Relaxed structures from a DFT study of an adatom of Al on free-standing monolayer 1T-HfSe2

They can include metastable forms and reference structures, such as a clean host or a free molecule. Learned potentials proposed many of the starting structures, and made any amorphous part.

A slab (AlHf36Se72, charge +1), relaxed in HSE06:
109
Lattice="22.623 0 0 -11.3115 19.5921 0 0 0 19" pbc="T T F"
Se 1.895 1.099 7.065
Se 5.662 1.098 7.089
Se 9.425 1.096 7.094
Se 13.19 1.098 7.089
Se 16.957 1.1 7.065
Se 20.737 1.088 7.061
Se 0.014 4.356 7.065
Se 3.792 4.367 7.083
Se 7.543 4.36 7.106
Se 11.309 4.359 7.106
Se 15.061 4.366 7.084
Se 18.838 4.356 7.065
Se -1.886 7.619 7.076
Se 1.897 7.62 7.089
Se 5.662 7.619 7.107
Se 9.426 7.619 7.115
Se 13.19 7.618 7.106
Se 16.955 7.62 7.089
Se -3.773 10.884 7.082
Se 0.002 10.884 7.082
Se 3.778 10.88 7.095
Se 7.545 10.879 7.106
Se 11.307 10.879 7.106
Se 15.075 10.88 7.094
Se -5.658 14.148 7.082
Se -1.886 14.15 7.081
Se 1.887 14.148 7.082
Se 5.661 14.139 7.089
Se 9.426 14.124 7.083
Se 13.191 14.139 7.089
Se -7.541 17.415 7.077
Se -3.771 17.417 7.082
Se -0.001 17.417 7.082
Se 3.77 17.415 7.077
Se 7.545 17.401 7.065
Se 11.306 17.4 7.064
Hf -1.886 3.294 8.572
Hf 1.943 3.299 8.595
Hf 16.911 3.297 8.598
Hf -3.775 6.547 8.631
Hf 0.005 6.547 8.631
Hf -5.654 9.804 8.643
Hf -1.886 9.802 8.636
Hf 1.883 9.804 8.643
Hf -7.533 13.059 8.643
Hf -3.768 13.063 8.639
Hf -0.003 13.063 8.639
Hf 3.762 13.06 8.644
Hf -9.414 16.313 8.632
Hf -5.651 16.324 8.637
Hf -1.886 16.323 8.639
Hf 1.879 16.323 8.636
Hf 5.643 16.314 8.632
Hf 9.426 16.259 8.596
Hf -11.288 19.576 8.57
Hf -7.525 19.588 8.633
Hf -3.766 19.586 8.643
Hf -0.007 19.586 8.642
Hf 3.752 19.588 8.632
Hf 7.515 19.577 8.572
Hf 5.681 3.264 8.667
Hf 9.426 3.266 8.662
Hf 13.173 3.264 8.666
Hf 7.546 6.533 8.676
Hf 11.307 6.533 8.676
Hf 3.781 6.553 8.667
Hf 15.072 6.551 8.667
Hf 5.657 9.795 8.663
Hf 9.426 9.791 8.676
Hf 13.196 9.795 8.662
Hf 7.527 13.04 8.667
Hf 11.325 13.04 8.666
Se -0.013 2.168 10.184
Se 3.754 2.178 10.192
Se 7.541 2.168 10.218
Se 11.311 2.167 10.218
Se 15.097 2.177 10.192
Se 18.866 2.169 10.185
Se -1.885 5.424 10.175
Se 1.878 5.428 10.191
Se 5.651 5.44 10.222
Se 9.426 5.437 10.229
Se 13.201 5.439 10.222
Se 16.975 5.429 10.192
Se -3.767 8.702 10.197
Se -0.004 8.702 10.197
Se 3.762 8.712 10.219
Se 7.537 8.71 10.23
Se 11.316 8.71 10.229
Se 15.09 8.712 10.218
Se -5.653 11.975 10.202
Se -1.886 11.971 10.197
Se 1.881 11.974 10.203
Se 5.648 11.977 10.219
Se 9.426 11.977 10.221
Se 13.204 11.977 10.218
Se -7.544 15.244 10.198
Se -3.772 15.239 10.198
Se 0.001 15.239 10.198
Se 3.773 15.244 10.198
Se 7.549 15.251 10.191
Se 11.303 15.251 10.191
Se -9.443 18.512 10.175
Se -5.662 18.503 10.198
Se -1.886 18.5 10.203
Se 1.891 18.503 10.198
Se 5.671 18.512 10.176
Se 9.426 18.518 10.184
Al 20.743 1.087 11.939

A slab (AlHf36Se72, charge +1), relaxed in HSE06:
109
Lattice="22.623 0 0 -11.3115 19.5921 0 0 0 19" pbc="T T F"
Se 1.93 1.114 7.011
Se 20.693 1.114 7.011
Se 11.311 17.364 7.011
Se 5.687 1.109 7.096
Se 9.434 1.099 7.132
Se 13.19 1.099 7.133
Se 16.937 1.109 7.098
Se 0 4.353 7.091
Se 3.804 4.371 7.096
Se 7.557 4.363 7.136
Se 11.312 4.36 7.148
Se 15.067 4.363 7.137
Se 18.819 4.371 7.097
Se -1.893 7.622 7.111
Se 1.893 7.622 7.111
Se 5.668 7.621 7.131
Se 9.432 7.617 7.148
Se 13.192 7.616 7.148
Se 16.955 7.62 7.132
Se -3.776 10.881 7.123
Se 0 10.885 7.116
Se 3.776 10.882 7.123
Se 7.546 10.874 7.132
Se 11.312 10.867 7.136
Se 15.077 10.874 7.131
Se -5.657 14.142 7.111
Se 5.658 14.143 7.113
Se 9.428 14.113 7.098
Se 13.195 14.113 7.096
Se -1.885 14.15 7.116
Se 1.885 14.151 7.117
Se -7.542 17.416 7.091
Se -3.765 17.421 7.112
Se 0.001 17.422 7.124
Se 3.765 17.421 7.113
Se 7.542 17.416 7.093
Hf -0.001 -0.001 8.4
Hf 3.817 0.023 8.602
Hf 18.807 0.022 8.604
Hf 1.929 3.295 8.601
Hf 20.695 3.294 8.602
Hf 9.422 16.275 8.605
Hf 13.2 16.274 8.602
Hf 11.312 -0.001 8.69
Hf 5.683 3.281 8.684
Hf 9.435 3.269 8.706
Hf 13.189 3.269 8.706
Hf 16.941 3.281 8.685
Hf -3.778 6.549 8.678
Hf 0 6.541 8.653
Hf 7.548 6.536 8.705
Hf 11.312 6.531 8.716
Hf 15.076 6.536 8.706
Hf 3.778 6.55 8.678
Hf -5.655 9.796 8.689
Hf -1.883 9.801 8.673
Hf 1.883 9.802 8.673
Hf 5.655 9.797 8.689
Hf 9.425 9.787 8.705
Hf 13.198 9.787 8.706
Hf -7.528 13.045 8.678
Hf 7.528 13.045 8.679
Hf 11.311 13.029 8.684
Hf -3.765 13.061 8.672
Hf 0 13.062 8.676
Hf 3.765 13.061 8.674
Hf -5.648 16.323 8.654
Hf -1.882 16.323 8.673
Hf 1.882 16.323 8.674
Hf 5.647 16.322 8.656
Hf -3.75 19.59 8.679
Hf 3.751 19.59 8.68
Se 0.001 2.122 10.131
Se -9.474 18.531 10.131
Se 9.475 18.532 10.133
Se 3.753 2.168 10.192
Se 7.534 2.171 10.246
Se 15.089 2.171 10.247
Se 18.871 2.167 10.193
Se -1.879 5.416 10.204
Se 1.88 5.416 10.204
Se 5.647 5.44 10.246
Se 16.977 5.44 10.247
Se -3.763 8.706 10.241
Se 0 8.696 10.227
Se 3.764 8.706 10.241
Se -5.654 11.98 10.241
Se -1.886 11.973 10.234
Se 1.885 11.973 10.234
Se 5.654 11.98 10.242
Se 9.425 11.982 10.246
Se 13.199 11.983 10.246
Se -3.781 15.244 10.227
Se 0 15.239 10.234
Se 3.781 15.244 10.228
Se -7.562 15.257 10.204
Se 7.561 15.256 10.206
Se 11.312 15.259 10.193
Se -5.682 18.513 10.204
Se -1.89 18.499 10.242
Se 1.891 18.499 10.242
Se 5.682 18.513 10.206
Se 11.311 2.17 10.26
Se 9.423 5.441 10.267
Se 13.2 5.441 10.268
Se 7.535 8.711 10.259
Se 11.312 8.712 10.267
Se 15.089 8.712 10.26
Al 0.008 0.004 11.989

A slab (AlHf36Se72, net moment 1 μB), relaxed in HSE06:
109
Lattice="22.623 0 0 -11.3115 19.5921 0 0 0 19" pbc="T T F"
Se 1.894 1.098 7.096
Se 5.66 1.098 7.116
Se 9.425 1.095 7.113
Se 13.19 1.097 7.109
Se 16.96 1.097 7.085
Se 20.734 1.088 7.096
Se 0.012 4.358 7.097
Se 3.788 4.364 7.104
Se 7.54 4.36 7.127
Se 11.309 4.359 7.115
Se 15.063 4.366 7.101
Se 18.841 4.355 7.08
Se -1.886 7.618 7.102
Se 1.895 7.619 7.116
Se 5.66 7.617 7.126
Se 9.424 7.619 7.13
Se 13.192 7.618 7.117
Se 16.958 7.619 7.11
Se -3.773 10.884 7.105
Se 0 10.883 7.103
Se 3.775 10.881 7.115
Se 7.544 10.882 7.117
Se 11.307 10.882 7.12
Se 15.076 10.882 7.105
Se -5.658 14.149 7.104
Se 1.885 14.149 7.104
Se 5.659 14.141 7.11
Se 9.426 14.129 7.101
Se 13.191 14.143 7.111
Se -1.887 14.15 7.106
Se -7.543 17.417 7.104
Se -3.772 17.417 7.104
Se -0.002 17.417 7.105
Se 3.771 17.416 7.093
Se 7.544 17.406 7.089
Se 11.306 17.406 7.083
Hf -1.888 3.293 8.606
Hf 1.942 3.298 8.628
Hf 16.916 3.298 8.62
Hf 9.428 16.266 8.622
Hf -11.29 19.578 8.606
Hf 7.517 19.58 8.606
Hf 15.071 0.002 8.653
Hf 5.68 3.263 8.691
Hf 9.43 3.268 8.679
Hf 13.18 3.265 8.681
Hf -3.778 6.542 8.659
Hf 0.002 6.545 8.661
Hf 7.548 6.534 8.692
Hf 11.312 6.536 8.687
Hf 3.78 6.552 8.691
Hf 15.075 6.551 8.681
Hf -5.656 9.802 8.664
Hf -1.89 9.799 8.662
Hf 1.882 9.804 8.667
Hf 5.66 9.798 8.68
Hf 9.432 9.794 8.688
Hf 13.198 9.797 8.676
Hf 7.532 13.047 8.683
Hf 11.326 13.045 8.683
Hf -7.537 13.059 8.665
Hf -3.772 13.062 8.664
Hf -0.004 13.063 8.663
Hf 3.764 13.062 8.663
Hf -9.42 16.316 8.661
Hf -5.655 16.323 8.663
Hf -1.886 16.325 8.663
Hf 1.885 16.328 8.658
Hf 5.65 16.318 8.654
Hf -7.528 19.588 8.662
Hf -3.766 19.587 8.667
Hf -0.003 19.588 8.663
Se -0.015 2.17 10.226
Se 3.758 2.179 10.22
Se 7.544 2.17 10.244
Se 11.314 2.17 10.234
Se 15.098 2.181 10.22
Se 18.862 2.172 10.217
Se -1.885 5.428 10.205
Se 1.88 5.431 10.221
Se 5.656 5.442 10.242
Se 9.43 5.439 10.245
Se 13.202 5.442 10.235
Se 16.971 5.431 10.218
Se -3.769 8.703 10.227
Se -0.003 8.705 10.223
Se 3.766 8.714 10.243
Se 7.54 8.712 10.244
Se 11.318 8.711 10.248
Se 15.09 8.713 10.236
Se -5.652 11.975 10.223
Se -1.885 11.973 10.222
Se 1.885 11.977 10.224
Se 5.65 11.979 10.236
Se 9.428 11.978 10.237
Se 13.205 11.977 10.238
Se -7.544 15.243 10.228
Se -3.771 15.239 10.222
Se 0.003 15.241 10.223
Se 3.775 15.244 10.219
Se 11.304 15.248 10.217
Se 7.551 15.252 10.221
Se -9.439 18.512 10.206
Se -5.66 18.504 10.225
Se -1.882 18.502 10.224
Se 1.893 18.506 10.219
Se 5.67 18.513 10.201
Se 9.426 18.518 10.219
Al 20.744 1.091 11.92

A slab (AlHf36Se72, net moment 1 μB), relaxed in HSE06:
109
Lattice="22.623 0 0 -11.3115 19.5921 0 0 0 19" pbc="T T F"
Se 1.929 1.119 7.043
Se 20.697 1.114 7.024
Se 11.308 17.365 7.041
Se 5.682 1.108 7.108
Se 9.431 1.098 7.149
Se 13.192 1.096 7.14
Se 16.94 1.109 7.118
Se 0.003 4.352 7.115
Se 3.799 4.37 7.117
Se 15.07 4.362 7.149
Se 18.822 4.37 7.115
Se -1.89 7.622 7.134
Se 1.893 7.621 7.131
Se 16.958 7.621 7.144
Se -3.774 10.883 7.144
Se 0.001 10.886 7.14
Se 3.776 10.883 7.147
Se -5.657 14.144 7.137
Se 5.659 14.145 7.134
Se 9.429 14.117 7.125
Se 13.194 14.117 7.114
Se -1.884 14.152 7.136
Se 1.886 14.151 7.141
Se -7.541 17.418 7.121
Se -3.766 17.422 7.133
Se 0.001 17.421 7.142
Se 3.767 17.42 7.133
Se 7.546 17.417 7.12
Se 7.554 4.362 7.153
Se 11.311 4.359 7.16
Se 5.666 7.621 7.152
Se 9.43 7.617 7.16
Se 13.193 7.618 7.164
Se 7.546 10.877 7.153
Se 11.312 10.87 7.157
Se 15.077 10.877 7.152
Hf 0 0 8.434
Hf 3.817 0.026 8.634
Hf 18.812 0.026 8.63
Hf 1.928 3.289 8.635
Hf 20.697 3.286 8.626
Hf 9.425 16.278 8.636
Hf 13.2 16.276 8.631
Hf 7.557 0.001 8.7
Hf 11.312 0.001 8.706
Hf 15.065 -0.001 8.698
Hf 5.68 3.275 8.703
Hf 9.433 3.265 8.718
Hf 13.19 3.265 8.717
Hf 16.943 3.277 8.701
Hf -3.775 6.543 8.696
Hf -0.001 6.532 8.677
Hf 3.779 6.542 8.7
Hf 7.546 6.53 8.721
Hf 11.312 6.525 8.728
Hf 15.076 6.53 8.718
Hf -5.654 9.794 8.707
Hf -1.883 9.799 8.694
Hf 1.883 9.797 8.696
Hf 5.655 9.794 8.71
Hf 9.425 9.785 8.724
Hf 13.199 9.785 8.721
Hf -7.529 13.049 8.702
Hf 7.53 13.047 8.704
Hf 11.313 13.032 8.709
Hf -3.765 13.064 8.696
Hf 0 13.064 8.7
Hf 3.767 13.064 8.697
Hf -5.649 16.327 8.68
Hf -1.884 16.33 8.696
Hf 1.882 16.328 8.696
Hf 5.649 16.329 8.682
Se -0.002 2.121 10.164
Se 3.756 2.167 10.223
Se 18.867 2.168 10.219
Se -1.881 5.413 10.233
Se 1.88 5.416 10.23
Se -0.001 8.694 10.248
Se -7.56 15.255 10.231
Se 7.561 15.255 10.234
Se 11.313 15.255 10.222
Se -9.475 18.532 10.17
Se -5.678 18.51 10.23
Se 5.682 18.515 10.236
Se 9.473 18.532 10.163
Se 7.537 2.171 10.268
Se 11.312 2.169 10.275
Se 15.089 2.17 10.264
Se 5.649 5.437 10.272
Se 9.424 5.438 10.28
Se 13.2 5.438 10.286
Se 16.976 5.438 10.262
Se -3.763 8.704 10.259
Se 3.765 8.704 10.263
Se 7.535 8.708 10.277
Se 11.312 8.707 10.283
Se 15.088 8.708 10.275
Se -5.654 11.978 10.266
Se -1.885 11.971 10.255
Se 1.886 11.972 10.259
Se 5.654 11.977 10.263
Se 9.425 11.979 10.273
Se 13.2 11.978 10.267
Se -3.78 15.244 10.25
Se 0.001 15.24 10.256
Se 3.779 15.245 10.251
Se -1.889 18.501 10.268
Se 1.89 18.499 10.26
Al -11.298 19.586 11.976

A slab (AlHf36Se72, charge -1), relaxed in r2SCAN+rVV10:
109
Lattice="22.5286 0 0 -11.2643 19.5103 0 0 0 19" pbc="T T F"
Se 1.907 1.104 7.065
Se 5.66 1.098 7.144
Se 20.605 1.103 7.074
Se -0.009 4.336 7.129
Se 3.781 4.356 7.138
Se 11.255 17.285 7.106
Se 9.396 1.089 7.199
Se 13.136 1.09 7.214
Se 16.86 1.101 7.182
Se 7.525 4.346 7.181
Se 11.267 4.344 7.217
Se 15.003 4.345 7.208
Se 18.732 4.354 7.165
Se -1.893 7.597 7.177
Se 1.878 7.599 7.165
Se 5.643 7.6 7.188
Se 9.395 7.594 7.215
Se 13.135 7.592 7.228
Se 16.878 7.595 7.205
Se -3.766 10.842 7.206
Se 3.757 10.849 7.204
Se 7.514 10.839 7.222
Se 11.263 10.83 7.226
Se 15.008 10.833 7.226
Se -0.006 10.85 7.201
Se -5.639 14.081 7.207
Se -1.881 14.092 7.212
Se 1.875 14.096 7.221
Se 5.632 14.089 7.22
Se 9.383 14.056 7.203
Se 13.135 14.054 7.191
Se -7.516 17.333 7.166
Se -3.752 17.34 7.195
Se 0.001 17.344 7.214
Se 3.749 17.345 7.22
Se 7.507 17.337 7.187
Hf 11.263 19.506 8.48
Hf 1.914 3.272 8.648
Hf 3.794 0.027 8.663
Hf 7.521 0 8.745
Hf 18.733 0.027 8.691
Hf 5.647 3.261 8.726
Hf 20.609 3.271 8.663
Hf -3.762 6.513 8.745
Hf -0.005 6.499 8.706
Hf 3.756 6.514 8.722
Hf 1.871 9.756 8.745
Hf 9.384 16.21 8.713
Hf 13.138 16.209 8.7
Hf -5.635 16.263 8.743
Hf 11.262 0.001 8.775
Hf 15.002 0 8.776
Hf 9.39 3.252 8.762
Hf 13.135 3.252 8.781
Hf 16.877 3.261 8.762
Hf 7.511 6.503 8.758
Hf 11.263 6.499 8.785
Hf 15.013 6.503 8.783
Hf 9.382 9.745 8.789
Hf 13.142 9.745 8.795
Hf -1.879 9.756 8.752
Hf 5.626 9.753 8.765
Hf 16.895 9.752 8.777
Hf -7.501 12.994 8.776
Hf -3.755 13.009 8.77
Hf -0.004 13.009 8.776
Hf 3.749 13.011 8.777
Hf 7.495 12.994 8.785
Hf 11.262 12.981 8.788
Hf -1.879 16.26 8.77
Hf 1.873 16.261 8.782
Hf 5.629 16.265 8.769
Se 0.002 2.124 10.195
Se -9.427 18.461 10.217
Se 9.431 18.462 10.228
Se 3.733 2.162 10.252
Se 7.494 2.165 10.3
Se 11.255 2.166 10.338
Se 15.025 2.166 10.33
Se 18.797 2.163 10.281
Se -1.87 5.388 10.269
Se 1.872 5.388 10.252
Se 5.615 5.411 10.294
Se 9.375 5.414 10.327
Se 13.141 5.416 10.346
Se 16.909 5.416 10.322
Se -0.001 8.646 10.296
Se -3.745 8.661 10.318
Se 3.742 8.655 10.303
Se 7.496 8.664 10.334
Se 11.26 8.667 10.347
Se 15.025 8.67 10.35
Se -5.633 11.927 10.34
Se -1.88 11.914 10.324
Se 1.872 11.911 10.326
Se 5.626 11.919 10.338
Se 9.383 11.924 10.347
Se 13.144 11.927 10.344
Se -7.531 15.194 10.299
Se -3.773 15.183 10.324
Se -0.007 15.173 10.334
Se 3.762 15.179 10.34
Se 7.531 15.191 10.316
Se 11.266 15.196 10.307
Se -5.664 18.444 10.277
Se -1.894 18.428 10.327
Se 1.878 18.426 10.34
Se 5.66 18.444 10.311
Al 0.008 0.021 11.935

A slab (AlHf36Se72, charge -1), relaxed in r2SCAN+rVV10:
109
Lattice="22.5286 0 0 -11.2643 19.5103 0 0 0 19" pbc="T T F"
Se 1.886 1.095 7.118
Se 5.638 1.092 7.146
Se 16.887 1.097 7.135
Se 20.646 1.09 7.143
Se 0.006 4.347 7.128
Se 18.761 4.345 7.134
Se 3.77 4.35 7.128
Se 9.387 14.073 7.147
Se -7.508 17.341 7.143
Se -3.751 17.342 7.15
Se 7.508 17.334 7.136
Se 11.261 17.331 7.126
Se 9.392 1.089 7.15
Se 13.14 1.094 7.165
Se 7.513 4.345 7.151
Se 11.269 4.343 7.159
Se 15.005 4.35 7.155
Se -1.882 7.594 7.156
Se 1.883 7.596 7.159
Se 5.635 7.593 7.154
Se 9.391 7.593 7.17
Se 13.143 7.59 7.168
Se 16.889 7.593 7.174
Se -3.756 10.84 7.169
Se -0.002 10.843 7.164
Se 3.756 10.843 7.163
Se 7.514 10.843 7.163
Se 11.264 10.842 7.169
Se 15.019 10.838 7.166
Se -5.631 14.088 7.159
Se -1.877 14.091 7.169
Se 1.877 14.093 7.163
Se 5.634 14.086 7.167
Se 13.139 14.082 7.163
Se 0.002 17.345 7.16
Se 3.755 17.347 7.154
Hf -1.876 3.287 8.65
Hf -11.238 19.5 8.638
Hf 3.765 0 8.693
Hf 7.514 0.001 8.703
Hf 11.262 0 8.716
Hf 15.01 0.004 8.713
Hf 1.931 3.287 8.657
Hf 5.653 3.252 8.712
Hf 9.389 3.256 8.714
Hf 13.125 3.253 8.732
Hf 16.848 3.284 8.679
Hf -3.759 6.514 8.717
Hf 0.005 6.518 8.704
Hf 3.764 6.523 8.719
Hf 7.515 6.507 8.72
Hf 11.264 6.509 8.732
Hf 15.013 6.522 8.739
Hf -5.63 9.762 8.73
Hf -1.878 9.759 8.728
Hf 1.876 9.764 8.719
Hf 5.634 9.757 8.722
Hf 9.389 9.754 8.73
Hf 13.143 9.757 8.731
Hf -7.503 13.008 8.722
Hf -3.753 13.011 8.726
Hf -0.001 13.01 8.727
Hf 3.751 13.01 8.722
Hf 7.499 12.995 8.734
Hf 11.276 12.993 8.736
Hf 9.386 16.201 8.669
Hf -9.381 16.251 8.702
Hf -5.63 16.261 8.711
Hf -1.877 16.261 8.72
Hf 1.877 16.262 8.721
Hf 5.626 16.255 8.712
Hf 7.486 19.501 8.652
Se 3.744 2.175 10.249
Se -9.399 18.441 10.241
Se -0.006 2.164 10.263
Se 7.507 2.166 10.274
Se 11.262 2.166 10.282
Se 15.033 2.175 10.277
Se 18.79 2.164 10.274
Se -1.871 5.404 10.255
Se 1.877 5.407 10.26
Se 5.632 5.419 10.267
Se 9.384 5.418 10.283
Se 13.143 5.42 10.286
Se 16.901 5.408 10.28
Se -3.752 8.665 10.29
Se 0.003 8.662 10.28
Se 3.753 8.672 10.284
Se 7.508 8.672 10.284
Se 11.266 8.674 10.294
Se 15.024 8.676 10.296
Se -5.63 11.93 10.284
Se -1.876 11.926 10.288
Se 1.878 11.925 10.281
Se 5.63 11.926 10.29
Se 9.388 11.926 10.284
Se 13.147 11.93 10.294
Se -7.514 15.186 10.276
Se -3.756 15.183 10.278
Se 0.002 15.181 10.284
Se 3.762 15.182 10.281
Se 7.522 15.189 10.273
Se 11.258 15.191 10.266
Se -5.638 18.435 10.266
Se -1.88 18.431 10.27
Se 1.883 18.434 10.28
Se 5.651 18.438 10.256
Se 9.392 18.444 10.268
Al 20.662 1.086 11.882

A slab (AlHf36Se72, charge -2, net moment 1 μB), relaxed in r2SCAN+rVV10:
109
Lattice="22.5286 0 0 -11.2643 19.5103 0 0 0 19" pbc="T T F"
Se 1.91 1.102 7.08
Se 20.607 1.104 7.087
Se 11.26 17.295 7.082
Se 5.653 1.097 7.161
Se 9.388 1.087 7.194
Se 13.135 1.087 7.198
Se 16.868 1.097 7.165
Se -0.006 4.331 7.162
Se 3.777 4.346 7.16
Se 7.515 4.338 7.194
Se 11.261 4.336 7.203
Se 15.007 4.338 7.196
Se 18.744 4.345 7.163
Se -1.887 7.584 7.186
Se 1.878 7.584 7.186
Se 5.636 7.585 7.194
Se 9.386 7.584 7.204
Se 13.135 7.583 7.204
Se 16.885 7.585 7.197
Se -3.762 10.835 7.196
Se -0.004 10.836 7.195
Se 3.755 10.835 7.197
Se 7.51 10.83 7.196
Se 11.261 10.826 7.196
Se 15.012 10.83 7.195
Se -5.639 14.084 7.185
Se -1.882 14.088 7.195
Se 1.874 14.088 7.196
Se 5.631 14.084 7.188
Se 9.385 14.058 7.163
Se 13.136 14.058 7.164
Se -7.516 17.34 7.159
Se -3.756 17.344 7.184
Se -0.003 17.344 7.196
Se 3.749 17.344 7.187
Se 7.507 17.342 7.165
Hf 11.26 19.508 8.499
Hf 3.781 0.022 8.682
Hf 7.511 -0.001 8.749
Hf 18.738 0.024 8.689
Hf 1.912 3.262 8.683
Hf 5.639 3.255 8.75
Hf 20.609 3.263 8.688
Hf -0.003 6.489 8.736
Hf 15.019 12.999 8.75
Hf 9.391 16.216 8.686
Hf 13.13 16.218 8.686
Hf -5.646 16.262 8.734
Hf 5.637 16.26 8.737
Hf 11.259 0 8.759
Hf 15.008 -0.002 8.753
Hf 9.385 3.251 8.761
Hf 13.136 3.251 8.763
Hf 16.881 3.258 8.753
Hf 3.755 6.505 8.75
Hf 7.508 6.501 8.761
Hf 11.26 6.501 8.767
Hf 15.013 6.502 8.763
Hf 18.767 6.508 8.751
Hf -1.881 9.749 8.753
Hf 1.874 9.748 8.754
Hf 5.631 9.75 8.759
Hf 9.384 9.75 8.763
Hf 13.138 9.75 8.763
Hf 16.89 9.751 8.758
Hf -3.762 13.006 8.752
Hf -0.004 13.005 8.758
Hf 3.754 13.005 8.754
Hf 7.504 12.998 8.752
Hf 11.262 12.992 8.752
Hf -1.886 16.259 8.752
Hf 1.876 16.258 8.754
Se -0.002 2.117 10.232
Se -9.431 18.449 10.231
Se 9.426 18.449 10.233
Se 3.736 2.156 10.281
Se 7.499 2.16 10.316
Se 11.26 2.161 10.324
Se 15.022 2.162 10.318
Se 18.786 2.158 10.286
Se -1.876 5.389 10.289
Se 1.871 5.388 10.288
Se 5.621 5.412 10.315
Se 9.38 5.415 10.326
Se 13.14 5.416 10.327
Se 16.9 5.414 10.318
Se -3.754 8.665 10.318
Se -0.004 8.654 10.307
Se 3.747 8.663 10.317
Se 7.502 8.67 10.325
Se 11.261 8.672 10.328
Se 15.02 8.672 10.325
Se -5.637 11.927 10.315
Se -1.884 11.92 10.312
Se 1.875 11.919 10.312
Se 5.63 11.926 10.318
Se 9.383 11.928 10.317
Se 13.139 11.929 10.318
Se -7.535 15.189 10.289
Se -3.772 15.18 10.305
Se -0.005 15.174 10.312
Se 3.763 15.179 10.309
Se 7.53 15.189 10.29
Se 11.262 15.19 10.285
Se -5.663 18.435 10.287
Se -1.888 18.422 10.315
Se 1.879 18.422 10.318
Se 5.655 18.435 10.291
Al 11.26 19.508 11.92

A slab (AlHf36Se72, charge -2, net moment 3 μB), relaxed in r2SCAN+rVV10:
109
Lattice="22.5286 0 0 -11.2643 19.5103 0 0 0 19" pbc="T T F"
Se 1.909 1.101 7.076
Se 20.604 1.102 7.093
Se 11.258 17.295 7.088
Se 5.656 1.096 7.155
Se 9.395 1.088 7.203
Se 13.14 1.089 7.219
Se 16.868 1.098 7.187
Se -0.009 4.33 7.158
Se 3.778 4.345 7.151
Se 7.522 4.339 7.195
Se 11.268 4.336 7.219
Se 15.008 4.336 7.218
Se 18.739 4.343 7.174
Se -1.89 7.583 7.183
Se 1.878 7.587 7.175
Se 5.641 7.588 7.189
Se 9.393 7.585 7.209
Se 13.139 7.582 7.216
Se 16.884 7.583 7.203
Se -3.763 10.834 7.194
Se -0.004 10.84 7.189
Se 3.758 10.841 7.195
Se 7.514 10.835 7.2
Se 11.263 10.828 7.204
Se 15.012 10.829 7.198
Se -5.638 14.084 7.182
Se -1.879 14.091 7.194
Se 1.878 14.095 7.203
Se 5.634 14.091 7.199
Se 9.386 14.062 7.172
Se 13.135 14.059 7.164
Se -7.515 17.339 7.158
Se -3.752 17.344 7.184
Se 0.003 17.347 7.21
Se 3.752 17.349 7.209
Se 7.506 17.343 7.182
Hf -0.001 -0.002 8.502
Hf 3.784 0.025 8.676
Hf 7.513 -0.001 8.749
Hf 18.74 0.025 8.705
Hf 1.914 3.264 8.675
Hf 5.642 3.257 8.742
Hf 20.61 3.263 8.691
Hf -0.002 6.49 8.728
Hf 3.756 6.507 8.739
Hf -1.88 9.749 8.747
Hf 1.875 9.75 8.744
Hf -3.761 13.007 8.748
Hf 9.392 16.217 8.698
Hf 13.132 16.217 8.686
Hf -5.645 16.263 8.731
Hf 11.263 0.001 8.775
Hf 15.011 0 8.779
Hf 9.387 3.251 8.77
Hf 13.138 3.252 8.786
Hf 16.883 3.257 8.774
Hf 7.51 6.503 8.761
Hf 11.263 6.502 8.78
Hf 15.015 6.503 8.779
Hf 18.768 6.506 8.756
Hf 5.632 9.753 8.756
Hf 9.386 9.752 8.769
Hf 13.139 9.752 8.771
Hf 16.892 9.752 8.761
Hf -0.002 13.005 8.757
Hf 3.756 13.007 8.759
Hf 7.506 13 8.762
Hf 11.263 12.993 8.759
Hf 15.019 13 8.75
Hf -1.883 16.259 8.756
Hf 1.879 16.259 8.769
Hf 5.64 16.263 8.756
Se 0.003 2.119 10.23
Se 9.432 18.45 10.242
Se -9.428 18.451 10.229
Se 3.737 2.158 10.272
Se 7.495 2.162 10.316
Se 11.257 2.162 10.34
Se 15.024 2.164 10.344
Se 18.794 2.159 10.299
Se -1.871 5.391 10.29
Se 1.873 5.389 10.278
Se 5.619 5.413 10.308
Se 9.377 5.418 10.333
Se 13.142 5.421 10.345
Se 16.905 5.419 10.333
Se -3.749 8.668 10.317
Se -0.002 8.654 10.297
Se 3.746 8.662 10.308
Se 7.501 8.67 10.323
Se 11.262 8.675 10.336
Se 15.023 8.677 10.333
Se -5.635 11.929 10.316
Se -1.883 11.919 10.308
Se 1.874 11.916 10.311
Se 5.63 11.923 10.322
Se 9.386 11.928 10.325
Se 13.143 11.931 10.323
Se -7.533 15.192 10.287
Se -3.773 15.179 10.303
Se -0.007 15.171 10.319
Se 3.764 15.176 10.321
Se 7.534 15.189 10.305
Se 11.267 15.192 10.29
Se -5.664 18.436 10.283
Se -1.893 18.421 10.323
Se 1.878 18.42 10.339
Se 5.661 18.435 10.314
Al 0.005 0.003 11.924
